Relaxed structures: Fm-3m TiN(100) on P4/mmm BaNb7O9(001)

2 cells of TiN(100) on 1 of BaNb7O9(001), with [010] along [100]; the film is strained by −1.0% and −1.0% in the plane and +0.6% along its normal. The learned potential PET-MAD placed the film on the substrate, for up to three pairs of terminations. DFT then relaxed up to 6 Å on each side of the interface, with the rest of the substrate held and the rest of the film rigid, and the same atoms of each slab alone.

The interface (1 Ba, 12 N, 7 Nb, 9 O and 12 Ti atoms), relaxed in r2SCAN+rVV10:
41
Lattice="4.1912 0 0 0 4.1912 0 0 0 38.4" pbc="T T F"
O 2.09 2.096 7.615
Ba 0.002 0.002 7.721
O 2.094 0 9.551
O 0 2.099 9.551
Nb 2.096 2.097 9.662
Nb 4.191 2.093 11.657
O 0 4.19 11.743
Nb 2.098 4.189 11.658
O 0.002 2.094 13.789
Nb 2.097 2.095 13.799
O 2.097 4.19 13.789
Nb 0.002 2.095 15.907
O 0.002 4.19 15.851
Nb 2.098 4.189 15.907
Nb 2.098 2.095 17.861
O 0.003 2.094 17.987
O 2.099 4.19 17.987
Ti 0.004 2.094 20.097
N 2.099 2.094 20.078
N 0.004 4.19 20.134
Ti 2.099 4.19 20.097
N 0.004 2.095 22.182
Ti 2.1 2.095 22.245
Ti 0.004 4.19 22.236
N 2.1 4.19 22.182
Ti 0.005 2.095 24.315
Ti 2.1 4.19 24.315
N 2.1 2.095 24.358
N 0.004 4.19 24.368
N 0.006 2.094 26.451
Ti 2.1 2.095 26.482
Ti 0.004 4.19 26.482
N 2.101 4.19 26.451
Ti 0.004 2.093 28.568
N 2.101 2.093 28.588
N 0.005 4.188 28.588
Ti 2.099 4.188 28.568
Ti 2.102 2.092 30.578
Ti 0.006 4.188 30.578
N 0.007 2.095 30.772
N 2.102 4.19 30.772

The strained slab of Fm-3m TiN(100) alone (12 N and 12 Ti atoms), relaxed in r2SCAN+rVV10:
24
Lattice="4.1912 0 0 0 4.1912 0 0 0 24" pbc="T T F"
N 0.012 0.003 6.647
N 2.108 2.098 6.647
Ti 2.108 0.003 6.817
Ti 0.012 2.098 6.817
N 2.108 0.003 8.795
N 0.012 2.098 8.795
Ti 0.012 0.003 8.862
Ti 2.108 2.098 8.862
Ti 2.108 0.003 10.913
Ti 0.012 2.098 10.913
N 0.012 0.003 10.973
N 2.108 2.099 10.973
N 2.109 0.002 13.047
N 0.013 2.098 13.047
Ti 0.012 0.003 13.078
Ti 2.107 2.099 13.078
N 0.013 0.001 15.184
Ti 2.107 0.001 15.164
Ti 0.011 2.097 15.164
N 2.109 2.097 15.184
Ti 0.014 0.001 17.174
Ti 2.109 2.096 17.174
N 2.11 0.003 17.368
N 0.014 2.099 17.368

The interface (1 Ba, 12 N, 7 Nb, 9 O and 12 Ti atoms), relaxed in r2SCAN+rVV10:
41
Lattice="4.1912 0 0 0 4.1912 0 0 0 38.4" pbc="T T F"
O 2.085 0.005 7.446
O 4.185 2.095 7.448
Nb 2.094 2.106 7.577
Nb 4.185 2.099 9.477
Nb 2.093 4.183 9.478
O 4.188 0.003 9.644
O 2.086 0.005 11.666
Nb 2.093 2.099 11.7
O 4.187 2.096 11.667
O 4.186 0.001 13.746
Nb 2.09 0.001 13.771
Nb 4.184 2.096 13.771
Nb 2.09 2.098 15.721
O 2.09 0.002 15.879
O 4.185 2.097 15.879
Ba 4.186 0.001 17.569
O 2.088 2.098 18.034
Ti 2.087 2.099 19.901
N 2.087 0.003 20.265
N 4.182 2.099 20.265
Ti 4.182 0.004 20.535
N 2.086 2.099 22.405
Ti 2.086 0.003 22.47
N 4.182 0.003 22.458
Ti 4.182 2.099 22.47
Ti 4.182 0.003 24.539
N 2.086 0.003 24.598
Ti 2.086 2.099 24.563
N 4.182 2.099 24.598
Ti 2.086 0.004 26.72
N 4.183 0.003 26.689
N 2.087 2.098 26.689
Ti 4.181 2.099 26.72
N 2.087 0.001 28.827
Ti 4.181 0.002 28.806
Ti 2.085 2.097 28.806
N 4.182 2.097 28.827
Ti 2.087 0.001 30.817
Ti 4.183 2.097 30.817
N 4.184 0.003 31.011
N 2.088 2.099 31.011
